Relaxed structures: monolayer Sb2Te3 on VTe2

The learned potential PET-MAD placed the sheet on the contact. DFT then relaxed the sheet and the contact's outer planes.

The sheet on a slab of the contact (Sb6Te25V8), relaxed in r2SCAN+rVV10:
39
Lattice="0 7.3843 0 -6.395 -3.6921 0 0 0 35.0056" pbc="T T F"
Te -5.329 -1.846 7.082
Te -2.132 0 7.082
Te -5.329 1.846 7.082
Te -2.132 3.692 7.082
V -4.263 0 8.763
V -1.066 1.846 8.763
V -4.263 3.692 8.763
V -1.066 5.538 8.763
Te -3.197 -1.846 10.409
Te 0 0 10.409
Te -3.197 1.846 10.409
Te 0 3.692 10.409
Te -2.139 -0.003 13.645
Te -2.128 3.689 13.646
Te -5.33 -1.854 13.653
Te -5.331 1.844 13.655
V -4.268 -0.009 15.302
V -1.077 1.835 15.3
V -4.24 3.687 15.3
V -1.08 5.547 15.301
Te -3.201 -1.844 16.99
Te -3.201 1.828 16.983
Te -6.376 3.691 16.96
Te -0.02 3.692 16.957
Te -5.338 -0.176 20.571
Te -1.128 -0.173 20.567
Te -3.233 3.514 20.556
Sb -5.357 -2.634 22.267
Sb -3.232 1.051 22.273
Sb -1.111 4.749 22.266
Te -3.233 -1.412 24.25
Te -5.371 2.288 24.267
Te -1.095 2.29 24.264
Sb -5.37 -0.172 26.25
Sb -1.095 -0.173 26.251
Sb -3.234 3.509 26.25
Te -5.367 -2.639 27.946
Te -3.233 1.057 27.948
Te -1.099 4.746 27.945

The sheet on a slab of the contact (Sb18Te79V26), relaxed in r2SCAN+rVV10:
123
Lattice="12.7899 0 0 -6.395 11.0764 0 0 0 35.5621" pbc="T T F"
Te 5.411 0.284 7.152
Te 8.855 1.136 7.152
Te -0.492 1.988 7.152
Te 2.951 2.84 7.152
Te 6.395 3.692 7.152
Te 9.838 4.544 7.152
Te 0.492 5.396 7.152
Te 3.935 6.248 7.152
Te 7.379 7.1 7.152
Te -1.968 7.952 7.152
Te 1.476 8.804 7.152
Te 4.919 9.656 7.152
Te -4.427 10.508 7.152
V 10.822 0.568 8.883
V 1.476 1.42 8.883
V 4.919 2.272 8.883
V 8.363 3.124 8.883
V -0.984 3.976 8.883
V 2.46 4.828 8.883
V 5.903 5.68 8.883
V -3.443 6.532 8.883
V 0 7.384 8.883
V 3.443 8.236 8.883
V 6.887 9.088 8.883
V -2.46 9.94 8.883
V 0.984 10.792 8.883
Te 0 0 10.591
Te 3.443 0.852 10.591
Te 6.887 1.704 10.591
Te 10.33 2.556 10.591
Te 0.984 3.408 10.591
Te 4.427 4.26 10.591
Te 7.871 5.112 10.591
Te -1.476 5.964 10.591
Te 1.968 6.816 10.591
Te 5.411 7.668 10.591
Te -3.935 8.52 10.591
Te -0.492 9.372 10.591
Te 2.952 10.224 10.591
Te 8.902 1.212 13.978
Te -0.502 2.016 13.98
Te 2.86 2.854 13.97
Te 6.359 3.757 14.013
Te 9.861 4.572 13.985
Te 0.492 5.384 13.975
Te 3.898 6.276 14.025
Te 7.365 7.081 14.048
Te -1.939 7.893 13.991
Te 1.537 8.789 13.977
Te 4.944 9.688 14.028
Te -4.469 10.466 14.002
Te 5.412 0.292 14.228
V 10.885 0.688 15.74
V 1.398 1.354 15.723
V 4.751 2.519 15.683
V 8.361 3.244 15.712
V -0.959 3.998 15.747
V 2.352 4.829 15.747
V 5.805 5.778 15.749
V 0.107 7.346 15.719
V 3.539 8.266 15.74
V -2.615 9.718 15.695
V 1.269 10.756 15.665
V -3.398 6.457 15.751
V 6.827 9.023 15.752
Te 3.457 0.808 17.338
Te 6.829 1.705 17.278
Te -0.454 9.417 17.314
Te 0.004 -0.001 17.495
Te 10.307 2.612 17.468
Te 0.966 3.383 17.488
Te 4.356 4.301 17.512
Te 7.832 5.123 17.476
Te -1.433 5.981 17.479
Te 1.988 6.844 17.483
Te -3.947 8.454 17.514
Te 3.02 10.281 17.494
Te 5.398 7.687 17.559
Te 11.651 1.703 21.05
Te 0.976 5.399 21.048
Te 9.515 5.403 21.048
Te 3.107 1.739 21.055
Te 7.399 1.709 21.061
Te 5.266 5.419 21.066
Te -1.174 9.086 21.06
Te 3.112 9.06 21.073
Te 7.359 9.104 21.058
Sb 0.987 2.946 22.758
Sb 9.512 2.935 22.759
Sb 5.248 2.95 22.766
Sb -1.16 6.63 22.758
Sb 3.11 6.637 22.771
Sb 7.375 6.633 22.761
Sb -3.285 10.325 22.763
Sb 0.981 10.323 22.773
Sb 5.255 10.323 22.765
Te 5.244 0.481 24.743
Te 9.499 0.482 24.749
Te 7.382 4.176 24.747
Te 0.974 0.48 24.753
Te -1.149 4.176 24.767
Te 3.118 4.158 24.758
Te -3.275 7.877 24.752
Te 0.985 7.862 24.752
Te 5.246 7.861 24.75
Sb 3.115 1.718 26.744
Sb 7.38 1.708 26.741
Sb 11.642 1.712 26.738
Sb 0.978 5.401 26.737
Sb 5.249 5.404 26.747
Sb 9.513 5.402 26.738
Sb -1.157 9.097 26.743
Sb 3.11 9.091 26.747
Sb 7.376 9.099 26.748
Te 0.981 2.939 28.437
Te 5.242 2.94 28.441
Te 9.505 2.945 28.436
Te -1.147 6.636 28.437
Te 3.116 6.635 28.439
Te 7.376 6.635 28.44
Te -3.28 10.321 28.442
Te 0.984 10.33 28.44
Te 5.245 10.326 28.44
